Relaxed surfaces of MgAl2Ge2 (P-3m1)

Miller indices refer to the conventional cell with roughly a = 4.1 Å, c = 6.8 Å. A slab's termination, or an adsorbate's site, needn't be the most stable one. Unless it was free, the lattice is the bulk crystal's, which may come from another functional.

A (11-20) slab (10 Al, 10 Ge and 5 Mg atoms), relaxed in r2SCAN:
25
Lattice="6.7704 0 0 0 7.0914 0 0 0 22.5085" pbc="T T F"
Ge 1.75 2.242 6.903
Ge 5.021 4.85 6.903
Al 4.234 2.492 7.279
Al 2.537 4.6 7.279
Mg 0 0 7.429
Mg 0 3.546 8.999
Ge 5.119 1.155 9.215
Al 2.488 1.253 9.152
Al 4.282 5.839 9.152
Ge 1.651 5.937 9.215
Mg 0 0 11.254
Ge 1.645 2.365 11.254
Al 4.259 2.381 11.254
Al 2.511 4.71 11.254
Ge 5.126 4.727 11.254
Ge 5.119 1.155 13.293
Ge 1.651 5.937 13.293
Al 2.488 1.253 13.356
Al 4.282 5.839 13.356
Mg 0 3.546 13.51
Mg 0 0 15.079
Al 4.234 2.492 15.229
Al 2.537 4.6 15.229
Ge 1.75 2.242 15.605
Ge 5.021 4.85 15.605

A (11-20) slab with O added as an adsorbate (10 Al, 10 Ge, 5 Mg and 1 O atoms), relaxed in r2SCAN with the first 15 atoms held:
26
Lattice="6.7704 0 0 0 7.0914 0 0 0 22.5085" pbc="T T F"
Ge 1.75 2.242 5.653
Ge 5.021 4.85 5.653
Al 4.234 2.492 6.029
Al 2.537 4.6 6.029
Mg 0 0 6.179
Mg 0 3.546 7.749
Al 2.488 1.253 7.902
Al 4.282 5.839 7.902
Ge 5.119 1.155 7.965
Ge 1.651 5.937 7.965
Mg 0 0 10.004
Ge 1.645 2.365 10.004
Al 4.259 2.381 10.004
Al 2.511 4.71 10.004
Ge 5.126 4.727 10.004
Mg 6.693 3.339 11.819
Ge 1.645 5.961 12.009
Ge 5.031 1.103 12.112
Al 2.445 1.29 12.131
Al 4.221 5.734 12.234
Al 4.22 2.793 13.861
Mg 0.086 0.349 13.965
Al 1.133 4.686 14.07
Ge 1.767 2.374 14.359
Ge 4.818 5.088 14.69
O 6.695 5.692 14.845

A (11-20) slab with O added as an adsorbate (10 Al, 10 Ge, 5 Mg and 1 O atoms), relaxed in r2SCAN with the first 15 atoms held:
26
Lattice="6.7704 0 0 0 7.0914 0 0 0 22.5085" pbc="T T F"
Ge 1.75 2.242 5.653
Ge 5.021 4.85 5.653
Al 4.234 2.492 6.029
Al 2.537 4.6 6.029
Mg 0 0 6.179
Mg 0 3.546 7.749
Al 2.488 1.253 7.902
Al 4.282 5.839 7.902
Ge 5.119 1.155 7.965
Ge 1.651 5.937 7.965
Mg 0 0 10.004
Ge 1.645 2.365 10.004
Al 4.259 2.381 10.004
Al 2.511 4.71 10.004
Ge 5.126 4.727 10.004
Ge 1.676 6.164 11.778
Ge 5.105 1.213 12.124
Al 4.185 5.899 12.099
Al 2.425 1.398 12.194
Mg 6.368 3.722 12.509
O 0.85 5.21 13.331
Mg 6.607 6.876 13.928
Al 4.089 2.425 14.088
Al 2.128 4.288 14.2
Ge 4.506 4.91 14.438
Ge 1.661 1.89 14.585

A (11-20) slab (10 Al, 10 Ge and 5 Mg atoms), relaxed in r2SCAN with the first 15 atoms held:
25
Lattice="6.7704 0 0 0 7.0914 0 0 0 22.5085" pbc="T T F"
Ge 1.75 2.242 5.653
Ge 5.021 4.85 5.653
Al 4.234 2.492 6.029
Al 2.537 4.6 6.029
Mg 0 0 6.179
Mg 0 3.546 7.749
Al 2.488 1.253 7.902
Al 4.282 5.839 7.902
Ge 5.119 1.155 7.965
Ge 1.651 5.937 7.965
Mg 0 0 10.004
Ge 1.645 2.365 10.004
Al 4.259 2.381 10.004
Al 2.511 4.71 10.004
Ge 5.126 4.727 10.004
Mg 6.616 3.421 11.743
Ge 5.103 1.201 12.082
Ge 1.814 5.879 12.133
Al 2.483 1.261 12.177
Al 4.359 5.872 12.173
Mg 0.088 0.105 13.825
Al 4.174 2.637 14.011
Al 1.176 4.287 13.993
Ge 5.536 4.684 14.057
Ge 1.893 2.021 14.593
